Relaxed point defects in ZnGeTeO6 (P42nm)

Each is one defect in a periodic cell, named by the atoms that it adds and removes. Nearby atoms may have rearranged, and its site needn't be the most stable one. Unless it was free, the lattice is the bulk crystal's, which may come from another functional.

O in place of one Zn atom (Ge10O61Te10Zn9, charge -2), loosely relaxed in r2SCAN:
90
Lattice="4.5714 0 -8.9619 9.1428 4.5714 0 4.5714 -9.1428 0" pbc="T T T"
Zn 13.736 -4.55 -8.95
Te 11.425 -6.871 -7.52
Te 6.834 -2.262 -7.485
Te 11.441 -2.29 -7.468
Te 16.032 -2.287 -7.461
O 10.037 -5.505 -7.384
O 14.632 -5.494 -7.388
O 8.264 -3.595 -7.397
O 12.822 -3.63 -7.379
O 5.473 -0.972 -7.402
O 14.602 -0.961 -7.389
O 10.064 -0.934 -7.403
O 8.284 0.942 -7.408
O 12.822 0.9 -7.378
Te 11.42 2.252 -7.427
O 8.304 -8.057 -7.299
O 12.355 -5.91 -6.108
O 7.718 -5.816 -6.05
O 5.978 -3.273 -6.078
O 10.522 -3.234 -6.072
O 15.082 -3.224 -6.063
O 7.785 -1.338 -6.079
O 12.343 -1.34 -6.062
Ge 4.603 0.012 -6.1
O 6.011 1.32 -6.086
O 12.348 3.257 -6.071
Ge 9.13 -4.556 -6.01
Ge 13.728 -4.568 -5.956
Ge 9.134 -0.017 -6.018
Ge 13.74 -0.015 -6.003
O 10.518 1.321 -6.043
O 8.348 -8.274 -4.541
Zn 6.882 -6.864 -4.486
Zn 11.485 -6.81 -4.52
O 5.386 -5.451 -4.494
O 9.98 -5.429 -4.516
O 8.332 -3.692 -4.497
O 12.902 -3.722 -4.489
Zn 6.85 -2.294 -4.5
Zn 11.478 -2.318 -4.465
O 5.425 -0.861 -4.546
O 9.967 -0.899 -4.535
O 8.33 0.855 -4.518
O 12.922 0.906 -4.536
Zn 11.432 2.326 -4.47
O 9.964 3.703 -4.475
Te 9.154 -4.578 -2.986
Te 4.554 -4.547 -2.997
Te 4.586 -0.007 -3.039
Te 9.167 -0.024 -3.013
O 5.978 1.34 -2.98
O 6.074 -7.848 -2.924
O 7.763 -5.908 -2.909
O 12.312 -5.899 -2.897
Te 13.733 -4.559 -2.875
O 5.972 -3.224 -2.919
O 10.545 -3.243 -2.894
O 3.239 -1.366 -2.929
O 7.774 -1.37 -2.934
O 12.195 -1.157 -2.95
O 10.558 1.305 -2.925
O 12.972 -3.207 -1.832
O 10.05 -5.556 -1.586
O 5.474 -5.511 -1.62
O 3.695 -3.572 -1.583
O 8.243 -3.618 -1.589
O 10.023 -0.978 -1.589
O 5.523 -0.935 -1.621
O 8.226 0.905 -1.634
O 3.725 0.959 -1.616
Ge 6.827 2.22 -1.586
O 10.129 3.582 -1.625
Ge 6.853 -6.881 -1.516
Ge 2.288 -2.274 -1.528
Ge 6.869 -2.283 -1.535
Ge 11.442 -2.255 -1.52
O 12.594 -4.851 -0.416
O 6.05 -7.722 -0.051
O 7.857 2.949 -0.123
O 7.714 -5.962 -0.044
O 3.089 -5.937 -0.02
Zn 4.578 -4.575 -0.001
O 6.038 -3.145 -0.034
O 10.584 -3.098 -0.028
O 3.146 -1.441 -0.034
O 7.697 -1.426 -0.032
Zn 4.567 -0.016 -0.028
Zn 9.16 0.001 -0.003
O 6.037 1.4 -0.047
O 10.621 1.399 -0.04

O in place of one Zn atom (Ge10O61Te10Zn9, charge -4), loosely relaxed in r2SCAN:
90
Lattice="4.5714 0 -8.9619 9.1428 4.5714 0 4.5714 -9.1428 0" pbc="T T T"
O 7.677 -5.966 -8.959
Zn 9.153 -4.592 -8.957
Zn 13.756 -4.599 -8.917
Zn 13.716 0.018 -8.937
Te 11.419 -6.884 -7.517
Te 6.852 -2.264 -7.467
Te 16.036 -2.337 -7.45
O 8.216 -8.23 -7.368
O 10.043 -5.507 -7.396
O 8.267 -3.62 -7.389
O 12.784 -3.63 -7.367
Te 11.44 -2.289 -7.449
O 5.46 -1.007 -7.384
O 14.656 -0.991 -7.378
O 10.081 -0.919 -7.395
O 8.272 0.935 -7.409
Te 11.48 2.333 -7.406
O 14.536 -5.428 -7.283
O 12.919 0.837 -7.326
O 7.782 -5.898 -6.051
O 12.298 -5.934 -6.098
O 6.042 -3.289 -6.051
O 10.494 -3.226 -6.056
O 7.813 -1.334 -6.078
Ge 4.575 -0.029 -6.064
O 5.946 1.307 -6.118
Ge 9.135 -4.569 -6.006
O 15.061 -3.202 -6.025
O 12.352 -1.361 -6.036
Ge 9.168 0.007 -6.005
Ge 13.775 -0.033 -5.989
O 10.513 1.314 -6.002
Ge 13.694 -4.57 -5.892
O 12.384 3.285 -5.867
Zn 11.429 -6.868 -4.557
O 8.371 -8.248 -4.51
Zn 6.851 -6.918 -4.46
O 5.396 -5.469 -4.476
O 9.964 -5.423 -4.513
O 12.846 -3.751 -4.469
O 8.304 -3.703 -4.5
Zn 6.863 -2.267 -4.49
O 9.961 -0.924 -4.517
O 5.478 -0.83 -4.517
O 8.315 0.823 -4.509
O 12.967 0.937 -4.535
Zn 11.508 -2.308 -4.432
Zn 11.369 2.333 -4.436
O 9.929 3.725 -4.4
O 12.305 -6.003 -3.019
Te 9.128 -4.568 -2.985
Te 4.55 -4.529 -3.002
O 12.104 -0.994 -2.969
Te 4.589 -0.016 -3.025
Te 9.175 -0.031 -3.002
O 5.965 1.323 -3.007
O 6.066 -7.897 -2.888
O 7.739 -5.911 -2.917
O 5.982 -3.222 -2.914
O 10.509 -3.22 -2.889
O 3.287 -1.398 -2.918
O 7.796 -1.396 -2.913
O 10.571 1.286 -2.904
Te 13.65 -4.595 -2.748
O 12.996 -2.909 -2.083
O 5.488 -5.481 -1.62
O 10.022 -5.54 -1.627
O 3.73 -3.557 -1.552
O 8.221 -3.634 -1.565
O 5.53 -0.952 -1.618
O 3.709 0.944 -1.614
O 8.241 0.883 -1.638
Ge 6.821 2.218 -1.626
O 10.21 3.537 -1.62
Ge 6.839 -6.895 -1.532
Ge 2.334 -2.289 -1.506
Ge 6.87 -2.29 -1.514
Ge 11.425 -2.23 -1.511
O 10.015 -0.981 -1.549
O 12.652 -4.658 -0.951
O 7.83 3.175 -0.416
O 6.047 1.399 -0.183
O 6.026 -7.713 -0.053
O 7.703 -5.983 -0.052
O 6.023 -3.137 -0.02
O 10.594 -3.135 -0.034
O 3.181 -1.44 0
O 7.701 -1.433 -0.02
Zn 4.625 0.022 -0.029
O 10.66 1.38 -0.019

O in place of one Zn atom (Ge10O61Te10Zn9, charge +1, atomic moments summing to 0.9 μB), loosely relaxed in r2SCAN:
90
Lattice="4.5714 0 -8.9619 9.1428 4.5714 0 4.5714 -9.1428 0" pbc="T T T"
Zn 9.153 -4.549 -8.953
Te 11.423 -6.865 -7.491
Te 6.838 -2.263 -7.479
Te 11.436 -2.272 -7.478
Te 15.975 -2.245 -7.455
Te 11.429 2.292 -7.454
O 8.191 -8.164 -7.354
O 10.059 -5.486 -7.396
O 14.64 -5.48 -7.426
O 8.231 -3.636 -7.389
O 12.801 -3.648 -7.412
O 5.494 -0.936 -7.42
O 10.072 -0.908 -7.413
O 14.607 -0.905 -7.404
O 8.243 0.919 -7.423
O 12.788 0.924 -7.377
O 7.775 -5.891 -6.065
O 12.364 -5.925 -6.097
Ge 13.715 -4.577 -6.053
O 5.933 -3.24 -6.071
O 10.523 -3.209 -6.07
O 15.051 -3.204 -6.074
O 7.801 -1.353 -6.08
O 12.37 -1.365 -6.062
Ge 4.62 -0.032 -6.076
O 10.499 1.348 -6.085
O 5.932 1.351 -6.097
O 12.371 3.224 -6.09
Ge 9.151 -4.543 -6.016
Ge 9.139 -0.011 -6.03
Ge 13.73 -0.01 -5.995
O 8.29 0.879 -4.551
O 10.061 3.653 -4.622
O 8.309 -8.313 -4.547
Zn 6.903 -6.875 -4.487
Zn 11.409 -6.84 -4.518
O 5.43 -5.458 -4.498
O 10.004 -5.393 -4.515
O 12.925 -3.78 -4.482
O 8.326 -3.694 -4.502
Zn 6.851 -2.302 -4.497
Zn 11.458 -2.313 -4.467
O 9.981 -0.851 -4.514
O 5.442 -0.85 -4.537
O 12.877 0.793 -4.497
Zn 11.495 2.22 -4.494
Te 13.881 -4.731 -3.086
Te 4.602 -4.603 -2.984
Te 9.149 -4.563 -2.999
Te 4.583 -0.013 -3.034
Te 9.107 0.036 -3.04
O 5.909 -7.794 -2.903
O 7.782 -5.94 -2.915
O 12.353 -5.885 -2.915
O 5.946 -3.211 -2.906
O 3.248 -1.404 -2.936
O 7.77 -1.352 -2.929
O 10.53 1.331 -2.94
O 5.938 1.384 -2.949
O 10.583 -3.215 -2.848
O 12.374 -1.454 -2.842
O 10.144 3.562 -1.662
O 5.525 -5.52 -1.584
O 10.076 -5.503 -1.605
O 3.649 -3.683 -1.601
O 8.233 -3.622 -1.603
O 5.519 -0.907 -1.605
O 9.984 -0.854 -1.583
O 3.655 0.92 -1.624
O 8.196 0.971 -1.633
Ge 6.836 2.279 -1.566
Ge 6.884 -6.867 -1.523
Ge 2.32 -2.321 -1.533
Ge 6.86 -2.268 -1.532
Ge 11.26 -2.112 -1.481
O 12.842 -3.726 -1.391
O 13.284 -4.274 -0.334
O 6.036 -7.694 -0.055
O 7.664 3.119 -0.064
O 3.098 -5.977 -0.031
O 7.73 -6.01 -0.039
Zn 9.138 -4.565 -0.022
O 6.027 -3.124 -0.039
O 10.556 -3.096 -0.03
O 3.164 -1.468 -0.048
O 7.711 -1.423 -0.036
Zn 4.559 -0.021 -0.027
Zn 9.084 0.091 -0.002
O 6.029 1.438 -0.04
O 10.608 1.418 -0.041

O in place of one Zn atom (Ge10O61Te10Zn9, charge -1, atomic moments summing to 0.9 μB), loosely relaxed in r2SCAN:
90
Lattice="4.5714 0 -8.9619 9.1428 4.5714 0 4.5714 -9.1428 0" pbc="T T T"
Te 11.427 -6.866 -7.526
Te 6.847 -2.275 -7.484
Te 11.437 -2.28 -7.48
Te 16.017 -2.274 -7.467
O 10.043 -5.499 -7.388
O 14.641 -5.504 -7.399
O 8.25 -3.617 -7.412
O 12.816 -3.632 -7.397
O 5.528 -0.952 -7.351
O 10.075 -0.904 -7.41
O 14.592 -0.945 -7.406
O 8.278 0.932 -7.408
O 12.789 0.924 -7.388
Te 11.382 2.237 -7.39
O 8.281 -8.052 -7.282
O 12.366 -5.907 -6.117
O 7.713 -5.813 -6.058
O 5.957 -3.267 -6.085
O 10.509 -3.218 -6.087
O 15.065 -3.211 -6.073
O 7.812 -1.371 -6.075
O 12.349 -1.341 -6.073
Ge 4.609 0.031 -6.086
O 6.003 1.343 -6.082
O 12.35 3.248 -6.103
Ge 9.129 -4.555 -6.018
Ge 13.718 -4.553 -5.985
Ge 9.119 -0.032 -6.012
Ge 13.734 -0.013 -6.004
O 10.492 1.326 -6.02
O 8.32 -8.293 -4.536
Zn 6.888 -6.852 -4.495
Zn 11.488 -6.797 -4.532
O 5.4 -5.432 -4.502
O 9.984 -5.414 -4.523
O 8.311 -3.699 -4.51
O 12.885 -3.722 -4.505
Zn 6.841 -2.292 -4.501
Zn 11.452 -2.311 -4.482
O 9.978 -0.88 -4.529
O 5.425 -0.85 -4.546
O 8.311 0.847 -4.516
O 12.893 0.881 -4.534
Zn 11.437 2.33 -4.458
O 9.983 3.728 -4.512
Te 4.559 -4.554 -2.998
Te 9.144 -4.563 -3
Te 4.58 -0.011 -3.035
Te 9.159 -0.019 -3.01
O 5.953 1.358 -2.995
O 6.003 -7.773 -2.93
O 7.777 -5.917 -2.909
O 12.348 -5.914 -2.9
Te 13.747 -4.545 -2.938
O 5.95 -3.202 -2.916
O 10.499 -3.201 -2.918
O 3.268 -1.399 -2.932
O 7.774 -1.367 -2.929
O 12.272 -1.262 -2.941
O 10.544 1.314 -2.926
O 12.824 -3.468 -1.723
O 10.175 3.617 -1.702
O 5.484 -5.504 -1.613
O 10.086 -5.518 -1.605
O 3.663 -3.611 -1.588
O 8.226 -3.624 -1.594
O 10.043 -0.956 -1.591
O 5.533 -0.904 -1.611
O 3.695 0.945 -1.62
O 8.211 0.93 -1.623
Ge 6.818 2.233 -1.636
Ge 6.853 -6.868 -1.513
Ge 2.289 -2.282 -1.533
Ge 6.863 -2.277 -1.535
Ge 11.443 -2.272 -1.533
O 6.04 -7.713 -0.053
O 7.728 3.05 -0.073
O 8.529 4.1 -0.068
O 3.089 -5.956 -0.034
O 7.729 -5.973 -0.048
Zn 4.581 -4.586 -0.006
Zn 9.153 -4.549 -0.007
O 10.625 -3.155 -0.033
O 6.024 -3.131 -0.039
O 3.147 -1.453 -0.041
O 7.701 -1.422 -0.039
Zn 4.557 -0.012 -0.029
Zn 9.148 0.01 -0.012
O 10.582 1.435 -0.042
O 6.063 1.469 -0.047

O in place of one Te atom (Ge10O61Te9Zn10, charge +2), loosely relaxed in r2SCAN:
90
Lattice="4.5714 0 -8.9619 9.1428 4.5714 0 4.5714 -9.1428 0" pbc="T T T"
Zn 9.161 -4.605 -8.958
O 12.222 -5.925 -8.946
Zn 13.693 -4.537 -8.95
O 8.216 -8.195 -7.489
Te 11.448 -6.852 -7.459
Te 6.878 -2.298 -7.47
Te 11.405 -2.277 -7.467
Te 15.976 -2.257 -7.474
O 5.496 -0.934 -7.484
Te 11.406 2.278 -7.464
O 10.038 -5.51 -7.379
O 14.607 -5.496 -7.388
O 8.218 -3.675 -7.377
O 12.797 -3.642 -7.369
O 10.015 -0.917 -7.437
O 14.625 -0.889 -7.379
O 8.231 0.918 -7.427
O 12.799 0.935 -7.399
Ge 4.559 0.001 -6.232
O 7.798 -5.964 -6.05
O 5.903 -3.166 -6.052
O 10.485 -3.216 -6.067
O 15.109 -3.229 -6.067
O 7.734 -1.332 -6.052
O 12.328 -1.332 -6.077
O 5.905 1.33 -6.077
O 12.356 3.239 -6.094
O 12.335 -5.938 -6.021
Ge 9.152 -4.591 -5.997
Ge 13.715 -4.575 -6.003
Ge 9.125 0.006 -6.041
Ge 13.685 0.024 -6.008
O 10.504 1.35 -6.047
O 8.311 -8.391 -4.592
O 5.261 -0.768 -4.55
Zn 6.796 -6.793 -4.464
O 5.394 -5.396 -4.524
O 9.991 -5.445 -4.498
O 8.314 -3.747 -4.51
O 12.883 -3.708 -4.531
Zn 6.889 -2.339 -4.462
Zn 11.431 -2.266 -4.49
O 9.954 -0.853 -4.537
O 8.264 0.846 -4.519
O 12.844 0.845 -4.52
Zn 11.407 2.271 -4.454
O 10.011 3.732 -4.513
Zn 6.844 2.261 -4.417
O 4.426 -0.059 -3.727
Te 4.556 -4.564 -2.996
Te 9.162 -4.57 -2.979
Te 13.73 -4.538 -3.009
Te 9.121 -0.012 -3.008
O 5.941 -7.749 -2.929
O 7.783 -5.934 -2.915
O 12.369 -5.893 -2.895
O 5.941 -3.219 -2.925
O 10.52 -3.202 -2.924
O 3.293 -1.618 -2.894
O 7.748 -1.368 -2.93
O 12.322 -1.344 -2.917
O 10.489 1.336 -2.899
O 5.987 1.441 -2.802
O 5.5 -5.501 -1.602
O 10.065 -5.469 -1.56
O 3.647 -3.658 -1.565
O 8.205 -3.629 -1.603
O 12.791 -3.604 -1.606
O 5.559 -0.982 -1.64
O 10.039 -0.957 -1.602
O 8.222 0.921 -1.586
O 3.652 1.086 -1.561
O 10.102 3.664 -1.619
Ge 6.866 -6.841 -1.499
Ge 2.256 -2.29 -1.513
Ge 6.841 -2.287 -1.511
Ge 11.42 -2.273 -1.532
Ge 6.885 2.321 -1.491
Zn 4.566 0.003 -0.225
Zn 13.718 -4.56 -0.083
O 6.015 -7.703 -0.015
O 3.107 -5.98 -0.034
O 6.008 -3.16 -0.012
O 10.573 -3.115 -0.03
O 7.717 -1.456 -0.011
O 3.133 -1.442 -0.041
Zn 9.137 -0.004 -0.007
O 6.026 1.437 -0.02
O 10.59 1.423 -0.024
O 7.701 3.152 -0.013

O in place of one Te atom (Ge10O61Te9Zn10, charge -2, atomic moments summing to 1.8 μB), loosely relaxed in r2SCAN:
90
Lattice="4.5714 0 -8.9619 9.1428 4.5714 0 4.5714 -9.1428 0" pbc="T T T"
O 10.542 -7.663 -8.944
O 12.228 -5.928 -8.938
Zn 9.183 -4.6 -8.946
Zn 13.687 -4.542 -8.947
O 10.634 -3.204 -8.932
O 12.326 -1.472 -8.94
O 8.212 -8.208 -7.466
Te 11.453 -6.858 -7.455
Te 6.882 -2.299 -7.481
Te 11.42 -2.273 -7.455
Te 15.986 -2.266 -7.464
O 5.488 -0.945 -7.476
Te 11.399 2.265 -7.477
O 14.61 -5.497 -7.383
O 8.225 -3.677 -7.364
O 10.041 -0.93 -7.422
O 14.641 -0.897 -7.365
O 8.245 0.927 -7.428
O 12.807 0.926 -7.391
O 10.047 -5.505 -7.35
O 12.821 -3.627 -7.346
Ge 4.571 -0.009 -6.185
O 5.916 -3.179 -6.059
O 10.506 -3.218 -6.057
O 15.116 -3.235 -6.058
O 7.746 -1.334 -6.07
O 12.349 -1.331 -6.063
Ge 9.149 0.008 -6.05
O 5.924 1.328 -6.103
O 10.516 1.35 -6.053
O 12.352 3.225 -6.124
O 7.8 -5.96 -6.043
O 12.339 -5.928 -6.034
Ge 9.159 -4.574 -5.981
Ge 13.703 -4.582 -5.991
Ge 13.702 0.016 -5.993
O 8.363 -8.376 -4.624
O 5.335 -0.793 -4.624
O 5.405 -5.43 -4.518
O 9.988 -5.413 -4.5
O 8.309 -3.71 -4.512
O 12.881 -3.697 -4.521
Zn 6.854 -2.276 -4.451
Zn 11.43 -2.267 -4.477
O 9.97 -0.866 -4.542
O 8.296 0.838 -4.545
O 12.878 0.851 -4.508
O 9.991 3.732 -4.524
Zn 6.867 -6.865 -4.438
Zn 6.813 2.226 -4.427
Zn 11.48 2.341 -4.429
O 4.572 -0.003 -3.714
Te 4.579 -4.575 -2.979
Te 9.143 -4.563 -2.975
Te 13.723 -4.556 -2.997
Te 9.128 -0.011 -3.01
O 5.912 -7.753 -2.926
O 7.744 -5.874 -2.924
O 12.365 -5.872 -2.913
O 5.978 -3.267 -2.929
O 10.514 -3.199 -2.918
O 7.799 -1.388 -2.932
O 12.34 -1.356 -2.916
O 10.496 1.302 -2.92
O 3.104 -1.452 -2.842
O 6.043 1.451 -2.847
O 5.501 -5.534 -1.587
O 10.06 -5.44 -1.555
O 3.664 -3.701 -1.555
O 8.217 -3.605 -1.584
O 12.781 -3.591 -1.596
O 5.574 -1.049 -1.599
O 10.064 -0.962 -1.593
O 8.263 0.927 -1.575
O 3.567 1.042 -1.596
O 10.031 3.641 -1.58
Ge 6.879 -6.862 -1.491
Ge 2.297 -2.301 -1.531
Ge 6.842 -2.277 -1.494
Ge 11.419 -2.273 -1.523
Ge 6.853 2.285 -1.529
Zn 4.567 -0.01 -0.344
Zn 13.705 -4.562 -0.067
O 3.117 -5.989 -0.01
O 10.572 -3.115 -0.01
O 3.147 -1.458 -0.012
Zn 9.141 -0.005 -0.01
O 6.006 1.422 -0.016
O 10.603 1.411 -0.026
O 7.68 3.136 -0.029

O in place of one Te atom (Ge10O61Te9Zn10, charge -4), loosely relaxed in r2SCAN:
90
Lattice="4.5714 0 -8.9619 9.1428 4.5714 0 4.5714 -9.1428 0" pbc="T T T"
O 10.493 -7.619 -8.906
O 12.219 -5.909 -8.911
Zn 9.209 -4.618 -8.944
Zn 13.666 -4.519 -8.944
O 10.65 -3.222 -8.907
O 12.369 -1.502 -8.908
O 8.201 -8.22 -7.462
Te 6.882 -2.299 -7.488
Te 11.421 -2.271 -7.45
Te 15.993 -2.269 -7.463
O 5.489 -0.942 -7.478
Te 11.391 2.262 -7.485
Te 11.454 -6.851 -7.445
O 14.607 -5.489 -7.385
O 8.221 -3.68 -7.37
O 10.057 -0.922 -7.424
O 14.654 -0.894 -7.369
O 8.241 0.927 -7.427
O 12.801 0.911 -7.388
O 10.053 -5.486 -7.325
O 12.812 -3.635 -7.331
Ge 4.57 -0.013 -6.158
O 7.8 -5.951 -6.051
O 5.918 -3.192 -6.074
O 10.498 -3.201 -6.051
O 15.102 -3.218 -6.067
O 7.758 -1.347 -6.082
O 12.362 -1.342 -6.058
Ge 9.147 0.005 -6.059
O 5.929 1.337 -6.105
O 10.508 1.354 -6.052
O 12.341 3.207 -6.145
O 12.347 -5.934 -6.016
Ge 9.15 -4.554 -5.974
Ge 13.703 -4.583 -5.987
Ge 13.713 0.002 -5.991
O 8.346 -8.365 -4.682
O 5.313 -0.848 -4.683
O 9.976 -0.864 -4.557
O 8.278 0.818 -4.56
O 5.425 -5.443 -4.523
O 9.995 -5.376 -4.503
O 8.292 -3.694 -4.513
O 12.877 -3.697 -4.527
Zn 11.432 -2.266 -4.476
Zn 6.798 -2.239 -4.45
O 12.873 0.818 -4.517
O 10.012 3.752 -4.536
Zn 6.927 -6.896 -4.431
Zn 6.78 2.2 -4.411
Zn 11.491 2.342 -4.429
O 4.58 -0.002 -3.73
Te 4.593 -4.585 -2.979
Te 9.133 -4.55 -2.97
Te 13.743 -4.544 -2.996
O 7.834 -1.42 -2.957
Te 9.112 -0.023 -3.015
O 5.872 -7.712 -2.949
O 7.752 -5.857 -2.927
O 12.409 -5.862 -2.92
O 5.979 -3.286 -2.94
O 10.504 -3.177 -2.922
O 12.352 -1.372 -2.92
O 10.457 1.288 -2.929
O 3.12 -1.558 -2.849
O 6.015 1.561 -2.823
O 5.522 -5.543 -1.587
O 8.198 -3.588 -1.583
O 12.771 -3.589 -1.589
O 5.624 -1.042 -1.57
O 10.074 -0.965 -1.587
O 8.248 0.901 -1.565
O 3.494 1.015 -1.567
O 10.05 3.668 -1.568
Ge 6.896 -6.889 -1.479
O 10.074 -5.364 -1.532
O 3.659 -3.764 -1.538
Ge 2.305 -2.3 -1.539
Ge 6.822 -2.252 -1.492
Ge 11.421 -2.272 -1.52
Ge 6.862 2.292 -1.529
Zn 4.57 -0.003 -0.426
Zn 13.713 -4.554 -0.062
O 3.129 -5.993 -0.003
O 10.566 -3.107 -0.002
O 3.158 -1.472 -0.005
Zn 9.138 -0.006 -0.012
O 5.994 1.434 -0.007
O 10.595 1.411 -0.031
O 7.695 3.135 -0.029

O in place of one Te atom (Ge10O61Te9Zn10, charge +1, atomic moments summing to 4.2 μB), loosely relaxed in r2SCAN:
90
Lattice="4.5714 0 -8.9619 9.1428 4.5714 0 4.5714 -9.1428 0" pbc="T T T"
Zn 13.71 -4.551 -8.95
O 10.607 -3.191 -8.959
O 15.119 1.392 -8.96
Zn 9.151 -4.589 -8.948
O 8.206 -8.196 -7.505
Te 11.448 -6.849 -7.468
Te 6.874 -2.308 -7.465
Te 11.413 -2.288 -7.453
Te 15.975 -2.254 -7.48
O 5.504 -0.931 -7.512
Te 11.4 2.276 -7.462
O 10.06 -5.499 -7.373
O 14.623 -5.486 -7.393
O 8.211 -3.684 -7.364
O 12.814 -3.632 -7.365
O 10.027 -0.932 -7.421
O 14.628 -0.889 -7.366
O 8.232 0.912 -7.434
O 12.775 0.919 -7.398
Ge 4.568 0.002 -6.261
O 7.809 -5.974 -6.055
O 5.884 -3.16 -6.052
O 10.496 -3.227 -6.057
O 15.122 -3.229 -6.065
O 7.728 -1.339 -6.054
O 12.333 -1.33 -6.065
O 5.92 1.33 -6.107
O 10.484 1.358 -6.051
O 12.364 3.232 -6.107
O 12.365 -5.936 -6.049
Ge 9.165 -4.598 -5.996
Ge 13.719 -4.562 -6.011
Ge 9.128 -0.005 -6.04
Ge 13.674 0.029 -6.007
O 8.378 -8.373 -4.625
O 5.314 -0.769 -4.62
Zn 6.807 -6.786 -4.471
O 9.995 -5.46 -4.497
O 5.378 -5.389 -4.522
O 8.313 -3.75 -4.517
O 12.888 -3.692 -4.53
Zn 6.889 -2.345 -4.458
Zn 11.423 -2.264 -4.483
O 9.951 -0.87 -4.535
O 8.255 0.819 -4.526
O 12.85 0.891 -4.503
Zn 6.882 2.283 -4.451
O 10.02 3.755 -4.521
Zn 11.398 2.293 -4.442
O 4.559 0.001 -3.797
Te 4.544 -4.551 -2.996
Te 9.16 -4.584 -2.995
Te 13.735 -4.524 -3.02
Te 9.103 -0.038 -3.014
O 5.969 -7.752 -2.926
O 7.774 -5.926 -2.92
O 12.405 -5.888 -2.895
O 5.929 -3.212 -2.915
O 10.519 -3.217 -2.918
O 7.728 -1.383 -2.918
O 12.318 -1.334 -2.916
O 10.444 1.321 -2.898
O 3.087 -1.438 -2.776
O 6.054 1.433 -2.787
O 5.48 -5.485 -1.604
O 10.061 -5.516 -1.589
O 8.222 -3.655 -1.602
O 3.651 -3.621 -1.588
O 12.802 -3.583 -1.622
O 5.552 -1.035 -1.551
O 10.028 -0.964 -1.605
O 8.163 0.887 -1.605
O 3.575 1.034 -1.566
O 10.122 3.688 -1.625
Ge 6.828 -6.792 -1.502
Ge 2.201 -2.372 -1.473
Ge 6.878 -2.344 -1.492
Ge 11.41 -2.27 -1.53
Ge 6.93 2.36 -1.473
Zn 4.55 0 -0.17
Zn 13.726 -4.522 -0.099
O 5.983 -7.649 -0.018
O 3.099 -5.972 -0.035
O 7.68 -5.947 -0.007
O 10.568 -3.115 -0.033
O 3.128 -1.489 -0.027
O 7.729 -1.487 -0.002
Zn 9.108 -0.036 -0.007
O 6.013 1.455 -0.028
O 7.73 3.152 0

O in place of one Te atom (Ge10O61Te9Zn10, charge -1, atomic moments summing to 0.8 μB), loosely relaxed in r2SCAN:
90
Lattice="4.5714 0 -8.9619 9.1428 4.5714 0 4.5714 -9.1428 0" pbc="T T T"
O 10.613 -3.183 -8.957
O 12.241 -5.934 -8.95
Zn 9.174 -4.603 -8.944
Zn 13.702 -4.543 -8.943
O 8.218 -8.204 -7.486
Te 11.46 -6.854 -7.455
Te 6.89 -2.296 -7.481
Te 11.416 -2.273 -7.462
Te 15.984 -2.266 -7.472
O 5.494 -0.941 -7.488
Te 11.396 2.261 -7.472
O 10.052 -5.508 -7.36
O 14.61 -5.499 -7.379
O 8.227 -3.675 -7.362
O 12.812 -3.628 -7.359
O 10.035 -0.929 -7.416
O 14.639 -0.894 -7.368
O 8.246 0.926 -7.42
O 12.805 0.927 -7.391
Ge 4.567 -0.008 -6.217
O 5.914 -3.17 -6.057
O 10.504 -3.22 -6.063
O 15.114 -3.232 -6.065
O 7.739 -1.33 -6.059
O 12.346 -1.332 -6.071
O 5.922 1.322 -6.105
O 12.356 3.23 -6.124
O 7.803 -5.963 -6.049
O 12.339 -5.933 -6.027
Ge 9.16 -4.58 -5.984
Ge 13.705 -4.582 -5.994
Ge 9.145 0.01 -6.034
Ge 13.701 0.019 -5.997
O 10.512 1.35 -6.044
O 8.349 -8.357 -4.644
O 5.291 -0.783 -4.609
O 5.403 -5.409 -4.511
O 9.994 -5.426 -4.504
O 8.316 -3.727 -4.502
O 12.89 -3.695 -4.524
Zn 6.872 -2.301 -4.451
Zn 11.43 -2.267 -4.482
O 9.958 -0.865 -4.532
O 8.278 0.836 -4.528
O 12.863 0.846 -4.515
O 10.009 3.739 -4.522
Zn 6.833 -6.828 -4.448
Zn 6.782 2.201 -4.396
Zn 11.481 2.343 -4.42
O 4.509 -0.002 -3.747
Te 4.559 -4.563 -2.978
Te 9.164 -4.576 -2.972
Te 13.729 -4.553 -3.003
Te 9.123 -0.009 -3
O 5.948 -7.762 -2.915
O 7.766 -5.899 -2.915
O 12.375 -5.886 -2.912
O 5.956 -3.235 -2.912
O 10.519 -3.203 -2.923
O 7.762 -1.375 -2.916
O 12.341 -1.362 -2.921
O 10.491 1.314 -2.917
O 3.217 -1.541 -2.833
O 5.986 1.44 -2.786
O 5.499 -5.516 -1.593
O 8.225 -3.621 -1.586
O 12.791 -3.596 -1.602
O 5.558 -1.023 -1.626
O 10.059 -0.964 -1.596
O 8.26 0.927 -1.57
O 3.595 1.043 -1.609
O 10.065 3.653 -1.598
Ge 6.858 -6.819 -1.497
O 10.074 -5.438 -1.548
O 3.643 -3.727 -1.539
Ge 2.3 -2.297 -1.536
Ge 6.874 -2.315 -1.499
Ge 11.422 -2.274 -1.529
Ge 6.862 2.294 -1.521
Zn 4.57 0.008 -0.25
Zn 13.715 -4.568 -0.081
O 6.009 -7.682 -0.005
O 3.117 -5.992 -0.017
O 10.57 -3.112 -0.019
O 7.723 -1.451 -0.003
O 3.159 -1.447 -0.016
Zn 9.148 -0.002 -0.008
O 6.008 1.42 -0.011
O 10.609 1.423 -0.027
O 7.684 3.133 -0.022
